Relaxed surfaces of BaMgNi3O8 (R-3m)

Miller indices refer to the conventional cell with roughly a = 5.7 Å, c = 19.1 Å. A slab's termination, or an adsorbate's site, needn't be the most stable one. Unless it was free, the lattice is the bulk crystal's, which may come from another functional.

A (0001) slab (4 Ba, 4 Mg, 12 Ni and 32 O atoms), relaxed in r2SCAN+U:
52
Lattice="5.6701 0 0 0 9.821 0 0 0 28.5357" pbc="T T F"
Ba 0 0.081 8.259
O 1.348 0.784 10.101
O 4.322 0.784 10.101
O 0 3.25 10.141
O 2.835 3.369 10.107
O 1.521 5.665 10.085
O 4.149 5.665 10.085
O 2.835 8.208 10.12
O 0 8.296 10.076
Ni 2.835 6.526 11.046
Ni 0 1.661 11.123
Mg 2.835 1.662 11.126
Ni 1.428 4.101 11.062
Ni 4.242 4.101 11.062
Mg 0 6.526 11.054
Ni 1.428 8.995 11.102
Ni 4.242 8.995 11.102
O 2.835 4.922 12.009
O 1.318 2.502 12.099
O 4.352 2.502 12.099
O 0 4.824 12.065
O 1.494 7.422 12.054
O 4.176 7.422 12.054
O 2.835 9.703 12.085
O 0 9.807 12.06
Ba 0 3.361 14.258
Ba 2.835 8.097 14.277
O 1.517 8.955 16.437
O 4.153 8.955 16.437
O 2.835 1.651 16.476
O 0 1.754 16.45
O 1.341 4.036 16.481
O 4.329 4.036 16.481
O 0 6.535 16.527
O 2.835 6.634 16.471
Ni 1.407 2.463 17.434
Ni 4.263 2.463 17.434
Mg 0 9.796 17.41
Ni 2.835 9.797 17.413
Ni 0 4.932 17.49
Mg 2.835 4.931 17.482
Ni 1.407 7.357 17.474
Ni 4.263 7.357 17.474
O 1.487 0.853 18.434
O 4.183 0.853 18.434
O 0 3.249 18.416
O 0 8.089 18.429
O 2.835 8.208 18.395
O 2.835 3.161 18.46
O 1.314 5.792 18.451
O 4.356 5.792 18.451
Ba 2.835 1.556 20.276

A (0001) slab (2 Ba, 2 Mg, 6 Ni and 16 O atoms), relaxed in r2SCAN+U with the first 9 atoms held:
26
Lattice="5.6701 0 0 -2.8351 4.9105 0 0 0 26.3427" pbc="T T F"
Ba 0 3.274 12.075
O 2.835 1.637 14.307
O 0 1.739 14.268
O -1.329 4.041 14.268
O 1.329 4.041 14.268
Mg 0 0 15.259
Ni 2.835 0 15.259
Ni -1.418 2.455 15.259
Ni 1.418 2.455 15.259
O 1.293 0.747 8.028
O 4.377 0.747 8.028
O 2.835 3.417 8.028
O 0 3.274 8.058
Mg 2.835 1.637 8.943
Ni 0 1.626 8.992
Ni -1.427 4.097 8.992
Ni 1.427 4.097 8.992
O 0 0 9.971
O -1.344 2.498 9.975
O 1.344 2.498 9.975
O 0 4.825 9.975
O 1.49 0.86 16.287
O 4.18 0.86 16.287
O 2.835 3.19 16.287
O 0 3.274 16.262
Ba 2.835 1.637 18.109

A (01-15) slab (8 Ba, 8 Mg, 24 Ni and 64 O atoms), relaxed in r2SCAN+U with the first 40 atoms held:
104
Lattice="10.7502 0 0 -2.9907 10.9388 0 0 0 27.8618" pbc="T T F"
O 6.395 1.748 12.329
O 4.899 7.218 12.329
O 5.593 4.468 12.423
O 4.097 9.938 12.423
Ni 7.901 0.691 12.671
Ba 1.778 3.425 12.671
Ni 7.153 3.425 12.671
Ni 6.406 6.16 12.671
Ba 0.283 8.895 12.671
Ni 5.658 8.895 12.671
O 8.714 2.382 12.92
O 7.219 7.852 12.92
O 7.912 5.102 13.014
O 6.416 10.572 13.014
O 4.012 2.658 13.931
O 3.311 5.222 13.931
O 2.517 8.127 13.931
O 1.816 10.692 13.931
Mg 5.658 1.547 14.179
Ni 4.91 4.282 14.179
Mg 4.163 7.016 14.179
Ni 3.415 9.751 14.179
O 7.304 0.436 14.427
O 6.51 3.341 14.427
O 5.809 5.905 14.427
O 5.014 8.81 14.427
O 1.909 3.461 15.345
O 0.413 8.93 15.345
O 2.602 0.711 15.438
O 1.107 6.181 15.438
Ni 3.415 2.403 15.687
Ni 2.667 5.138 15.687
Ba 8.042 5.138 15.687
Ni 1.92 7.873 15.687
Ni 1.172 10.607 15.687
Ba 6.547 10.607 15.687
O 4.228 4.095 15.936
O 2.733 9.564 15.936
O 4.921 1.345 16.029
O 3.426 6.815 16.029
O 1.02 4.661 8.022
O -0.475 10.13 8.022
Ni 3.395 0.744 8.433
O 4.071 2.371 8.421
Mg 2.748 3.714 8.433
O 3.511 5.46 8.413
Ni 1.9 6.213 8.433
O 2.576 7.841 8.421
Mg 1.252 9.183 8.433
O 2.015 10.929 8.413
O 0.245 0.044 9.312
O -1.25 5.514 9.312
O -0.627 2.728 9.449
O -2.123 8.198 9.449
Ba 6.342 1.835 9.551
Ba 4.847 7.305 9.551
Ni 0.211 4.41 9.685
Ni -1.284 9.879 9.685
Ni 0.925 1.653 9.783
Ni -0.571 7.123 9.783
O 2.473 0.646 9.992
O 0.977 6.116 9.992
O 1.713 3.311 10.057
O 0.217 8.78 10.057
O 8.495 0.936 10.919
O 7.81 3.509 10.925
O 7 6.405 10.919
O 6.315 8.978 10.925
Mg 8.652 5.284 11.14
Mg 7.157 10.753 11.14
Ni 9.407 2.561 11.179
Ni 7.912 8.03 11.179
O -0.453 4.177 11.437
O -1.948 9.646 11.437
O 0.214 1.605 11.522
O -1.281 7.074 11.522
O 0.362 1.477 16.862
O -0.432 4.382 16.862
O -1.133 6.946 16.862
O -1.927 9.852 16.862
Ni 1.93 0.528 17.193
Ni 0.434 5.997 17.193
Mg 1.199 3.267 17.267
Mg -0.296 8.736 17.267
O 2.849 2.152 17.478
O 2.052 5.066 17.478
O 1.353 7.622 17.478
O 0.557 10.535 17.478
O 8.786 2.402 18.052
O 7.291 7.872 18.052
O 8.107 5.155 18.379
O 6.611 10.625 18.379
Ni 10.33 1.343 18.55
Ba 5.141 1.406 18.463
Ni 9.577 4.099 18.55
Ni 8.835 6.813 18.55
Ba 3.646 6.875 18.463
Ni 8.082 9.569 18.55
O 7.685 2.101 18.803
O 6.19 7.571 18.803
O 1.164 0.318 18.913
O -0.331 5.788 18.913
O 0.21 2.996 19.031
O -1.286 8.466 19.031

A (01-12) slab (3 Ba, 3 Mg, 9 Ni and 24 O atoms), relaxed in r2SCAN+U with the first 13 atoms held:
39
Lattice="5.6701 0 0 0 7.1601 0 0 0 27.3308" pbc="T T F"
O 1.329 0.369 12.267
O 4.341 0.369 12.267
Ba 0 2.67 12.587
Ni 0 6.25 12.587
Mg 2.835 6.25 12.587
O 1.329 4.971 12.908
O 4.341 4.971 12.908
O 0 6.348 14.478
O 2.835 6.336 14.587
Ni 1.418 5.127 14.771
Ni 4.253 5.127 14.771
O 0 3.918 14.955
O 2.835 3.907 15.064
O 1.563 2.692 7.932
O 4.107 2.692 7.932
Mg 0 1.572 8.268
Ba 2.835 4.901 8.29
Ni 2.835 1.508 8.369
O 1.486 0.168 8.523
O 4.184 0.168 8.523
O 2.835 1.451 10.182
O 0 1.451 10.255
Ni 1.407 0.232 10.4
Ni 4.263 0.232 10.4
O 2.835 6.176 10.567
O 0 6.169 10.682
O 1.51 5.264 16.633
O 4.16 5.264 16.633
Ni 2.835 3.997 16.942
Mg 0 4.021 16.958
Ba 2.835 0.276 17.261
O 1.516 2.705 17.26
O 4.155 2.705 17.26
O 2.835 4.111 18.812
Ni 1.404 2.857 19.049
Ni 4.266 2.857 19.049
O 0 4.036 18.969
O 0 1.727 19.289
O 2.835 1.767 19.425

A (01-18) slab (5 Ba, 5 Mg, 15 Ni and 40 O atoms), relaxed in r2SCAN+U with the first 22 atoms held:
65
Lattice="5.6701 0 0 0 14.5609 0 0 0 26.6172" pbc="T T F"
Ni 1.418 6.385 11.697
Ni 4.253 6.385 11.697
O 0 7.538 12.195
O 1.506 2.962 12.26
O 4.164 2.962 12.26
O 2.835 7.463 12.275
Mg 0 4.177 12.771
Ni 2.835 4.177 12.771
Ba 0 11.458 12.771
O 0 0.817 13.346
O 2.835 0.892 13.266
O 1.506 5.393 13.281
O 4.164 5.393 13.281
Ni 1.418 1.969 13.844
Ni 4.253 1.969 13.844
O 2.835 3.122 14.342
O 0 3.047 14.422
O 1.329 13.107 14.407
O 4.341 13.107 14.407
Ba 2.835 7.042 14.918
Ni 0 14.322 14.918
Mg 2.835 14.322 14.918
O 4.319 11.978 8.048
Ni 2.977 13.072 8.64
O 4.266 1.208 8.686
Ba 5.669 5.933 8.713
Mg 0.046 13.221 8.689
O 1.644 14.212 8.7
O 2.905 9.82 8.971
O 0.08 9.672 9.082
O 4.286 14.478 9.192
Ni 4.35 10.853 9.549
Ni 1.539 10.83 9.639
O 1.366 7.374 10.088
O 4.34 7.381 10.086
O 2.92 11.973 10.077
O 0.129 11.942 10.158
Ba 2.548 1.187 10.649
Ni 0.031 8.628 10.625
Mg 2.868 8.627 10.596
O 0.004 5.296 11.09
O 4.388 9.814 11.127
O 2.826 5.227 11.185
O 1.343 9.725 11.251
O 1.342 1.006 15.435
O 4.33 1.003 15.438
O 0 11.015 15.428
O 2.835 10.993 15.462
Ni 1.422 12.116 16.008
Ni 4.248 12.116 16.008
O 4.133 8.68 16.55
O 0 13.284 16.477
O 1.538 8.68 16.55
O 2.835 13.188 16.559
Ba 5.667 2.559 16.913
Ni 2.835 9.943 16.996
O 0 5.155 17.109
Mg 0 9.875 17.127
O 1.529 11.099 17.542
O 4.141 11.099 17.543
O 2.835 6.49 17.558
Ni 1.362 7.476 17.9
Ni 4.308 7.476 17.9
O 0 6.121 18.031
O 0 8.411 18.606

A (01-18) slab (5 Ba, 5 Mg, 15 Ni and 40 O atoms), relaxed in r2SCAN+U with the first 22 atoms held:
65
Lattice="5.6701 0 0 0 14.5609 0 0 0 26.6172" pbc="T T F"
Ni 1.418 6.385 11.697
Ni 4.253 6.385 11.697
O 0 7.538 12.195
O 1.506 2.962 12.26
O 4.164 2.962 12.26
O 2.835 7.463 12.275
Mg 0 4.177 12.771
Ni 2.835 4.177 12.771
Ba 0 11.458 12.771
O 0 0.817 13.346
O 2.835 0.892 13.266
O 1.506 5.393 13.281
O 4.164 5.393 13.281
Ni 1.418 1.969 13.844
Ni 4.253 1.969 13.844
O 2.835 3.122 14.342
O 0 3.047 14.422
O 1.329 13.107 14.407
O 4.341 13.107 14.407
Ba 2.835 7.042 14.918
Ni 0 14.322 14.918
Mg 2.835 14.322 14.918
O 4.318 11.978 8.048
Ni 2.977 13.073 8.64
O 4.264 1.205 8.683
Ba 5.669 5.93 8.714
Mg 0.046 13.221 8.689
O 1.643 14.212 8.702
O 2.904 9.82 8.971
O 0.079 9.672 9.081
O 4.284 14.477 9.193
Ni 4.349 10.853 9.548
Ni 1.538 10.828 9.639
O 1.366 7.374 10.088
O 4.341 7.381 10.085
O 2.919 11.972 10.076
O 0.128 11.941 10.157
Ni 0.031 8.627 10.624
Mg 2.869 8.626 10.596
Ba 2.548 1.189 10.652
O 0.004 5.295 11.09
O 4.388 9.814 11.126
O 2.826 5.226 11.184
O 1.344 9.726 11.249
O 1.343 1.005 15.434
O 4.329 1.001 15.437
O 0 11.016 15.429
O 2.835 10.994 15.463
Ni 1.422 12.117 16.008
Ni 4.248 12.117 16.008
O 1.538 8.679 16.549
O 4.132 8.679 16.549
O 0 13.285 16.477
O 2.835 13.19 16.559
Ba 5.668 2.543 16.923
Ni 2.835 9.944 16.996
Mg 0 9.877 17.127
O -0.001 5.114 17.193
O 1.53 11.1 17.543
O 4.14 11.1 17.543
O 2.835 6.491 17.568
Ni 1.358 7.474 17.896
Ni 4.312 7.474 17.896
O 0 6.112 18.077
O 0 8.419 18.6
